Relaxed crystal structures

LaNiGa2 (Cmmm), relaxed in r2SCAN+rVV10:
{"group": "Cmmm", "cell": {"a": 4.22, "b": 17.521, "c": 4.221}, "sites": [["La", "4j", 0, 0.3587, 0.5], ["Ni", "4i", 0, 0.0713, 0], ["Ga", "4i", 0, 0.2094, 0], ["Ga", "2d", 0, 0, 0.5], ["Ga", "2b", 0.5, 0, 0]]}

Mn2NiGa (I-4m2), relaxed in r2SCAN+rVV10:
{"group": "I-4m2", "cell": {"a": 3.813, "c": 6.905}, "sites": [["Ga", "2a", 0, 0, 0], ["Mn", "2b", 0, 0, 0.5], ["Mn", "2c", 0, 0.5, 0.25], ["Ni", "2d", 0, 0.5, 0.75]]}

Mn2NiBe (P4mm), relaxed in r2SCAN+rVV10:
{"group": "P4mm", "cell": {"a": 2.631, "c": 12.889}, "sites": [["Ni", "1a", 0, 0, 0], ["Be", "1b", 0.5, 0.5, 0.0997], ["Ni", "1a", 0, 0, 0.199], ["Be", "1b", 0.5, 0.5, 0.2913], ["Mn", "1a", 0, 0, 0.4128], ["Mn", "1b", 0.5, 0.5, 0.5606], ["Mn", "1a", 0, 0, 0.7106], ["Mn", "1b", 0.5, 0.5, 0.8667]]}

Mn2NiBe (Pmma), relaxed in r2SCAN+rVV10:
{"group": "Pmma", "cell": {"a": 3.897, "b": 3.79, "c": 6.255}, "sites": [["Mn", "2e", 0.25, 0, 0.1502], ["Mn", "2f", 0.25, 0.5, 0.8513], ["Ni", "2e", 0.25, 0, 0.6085], ["Be", "2f", 0.25, 0.5, 0.4064]]}

Mn2NiBe (Pmma), no spin, relaxed in r2SCAN+rVV10:
{"group": "Pmma", "cell": {"a": 3.765, "b": 2.623, "c": 7.797}, "sites": [["Mn", "2e", 0.25, 0, 0.1503], ["Mn", "2f", 0.25, 0.5, 0.8957], ["Ni", "2e", 0.25, 0, 0.6219], ["Be", "2f", 0.25, 0.5, 0.3935]]}

Mn2NiGa (Pmma), relaxed in r2SCAN+rVV10:
{"group": "Pmma", "cell": {"a": 4.118, "b": 3.044, "c": 8.263}, "sites": [["Mn", "2e", 0.25, 0, 0.1225], ["Mn", "2f", 0.25, 0.5, 0.8609], ["Ni", "2e", 0.25, 0, 0.6154], ["Ga", "2f", 0.25, 0.5, 0.3783]]}

Mn2NiBe (P4mm), relaxed in r2SCAN+rVV10:
{"group": "P4mm", "cell": {"a": 3.671, "c": 10.027}, "sites": [["Ni", "1a", 0, 0, 0], ["Ni", "1b", 0.5, 0.5, 0.003], ["Be", "2c", 0.5, 0, 0.1297], ["Ni", "1a", 0, 0, 0.2555], ["Be", "1b", 0.5, 0.5, 0.2559], ["Mn", "2c", 0.5, 0, 0.4273], ["Mn", "1a", 0, 0, 0.6255], ["Mn", "1b", 0.5, 0.5, 0.6259], ["Mn", "2c", 0.5, 0, 0.8277]]}

Mn2NiAl (P4mm), relaxed in r2SCAN+rVV10:
{"group": "P4mm", "cell": {"a": 2.908, "c": 12.237}, "sites": [["Ni", "1a", 0, 0, 0], ["Al", "1b", 0.5, 0.5, 0.1121], ["Ni", "1a", 0, 0, 0.2275], ["Al", "1b", 0.5, 0.5, 0.3418], ["Mn", "1a", 0, 0, 0.4765], ["Mn", "1b", 0.5, 0.5, 0.6132], ["Mn", "1a", 0, 0, 0.7528], ["Mn", "1b", 0.5, 0.5, 0.8814]]}

Mn2NiAl (Pmma), relaxed in r2SCAN+rVV10:
{"group": "Pmma", "cell": {"a": 4.143, "b": 2.954, "c": 8.442}, "sites": [["Mn", "2e", 0.25, 0, 0.1176], ["Mn", "2f", 0.25, 0.5, 0.8562], ["Ni", "2e", 0.25, 0, 0.6154], ["Al", "2f", 0.25, 0.5, 0.3816]]}

Mn2NiAl (I-4m2), relaxed in r2SCAN+rVV10:
{"group": "I-4m2", "cell": {"a": 3.833, "c": 6.8}, "sites": [["Al", "2a", 0, 0, 0], ["Mn", "2b", 0, 0, 0.5], ["Mn", "2c", 0, 0.5, 0.25], ["Ni", "2d", 0, 0.5, 0.75]]}

Mn2NiBe (P4/mmm), relaxed in r2SCAN+rVV10:
{"group": "P4/mmm", "cell": {"a": 2.636, "c": 19.357}, "sites": [["Be", "1c", 0.5, 0.5, 0], ["Ni", "2g", 0, 0, 0.0664], ["Mn", "2h", 0.5, 0.5, 0.1546], ["Mn", "2g", 0, 0, 0.258], ["Mn", "2h", 0.5, 0.5, 0.3576], ["Be", "2g", 0, 0, 0.4389], ["Ni", "1d", 0.5, 0.5, 0.5]]}

Mn2NiBe (P4mm), relaxed in r2SCAN+rVV10:
{"group": "P4mm", "cell": {"a": 2.661, "c": 18.734}, "sites": [["Ni", "1a", 0, 0, 0], ["Be", "1b", 0.5, 0.5, 0.0681], ["Ni", "1a", 0, 0, 0.136], ["Be", "1b", 0.5, 0.5, 0.2014], ["Mn", "1a", 0, 0, 0.2797], ["Mn", "1b", 0.5, 0.5, 0.3779], ["Mn", "1a", 0, 0, 0.4773], ["Be", "1b", 0.5, 0.5, 0.5569], ["Ni", "1a", 0, 0, 0.6224], ["Mn", "1b", 0.5, 0.5, 0.7106], ["Mn", "1a", 0, 0, 0.8112], ["Mn", "1b", 0.5, 0.5, 0.9115]]}

Mn2NiAl (Pmma), relaxed in PBE:
{"group": "Pmma", "cell": {"a": 4.042, "b": 2.875, "c": 8.2}, "sites": [["Mn", "2e", 0.25, 0, 0.1123], ["Mn", "2f", 0.25, 0.5, 0.8727], ["Ni", "2e", 0.25, 0, 0.621], ["Al", "2f", 0.25, 0.5, 0.3697]]}

Mn2NiAl (P4/mmm), relaxed in r2SCAN+rVV10:
{"group": "P4/mmm", "cell": {"a": 2.84, "c": 19.054}, "sites": [["Al", "1c", 0.5, 0.5, 0], ["Ni", "2g", 0, 0, 0.0753], ["Mn", "2h", 0.5, 0.5, 0.1551], ["Mn", "2g", 0, 0, 0.2463], ["Mn", "2h", 0.5, 0.5, 0.3357], ["Al", "2g", 0, 0, 0.4239], ["Ni", "1d", 0.5, 0.5, 0.5]]}

Mn2NiAl (P4/mmm), relaxed in PBE:
{"group": "P4/mmm", "cell": {"a": 2.724, "c": 19.225}, "sites": [["Al", "1c", 0.5, 0.5, 0], ["Ni", "2g", 0, 0, 0.0817], ["Mn", "2h", 0.5, 0.5, 0.1691], ["Mn", "2g", 0, 0, 0.2602], ["Mn", "2h", 0.5, 0.5, 0.3279], ["Al", "2g", 0, 0, 0.4169], ["Ni", "1d", 0.5, 0.5, 0.5]]}
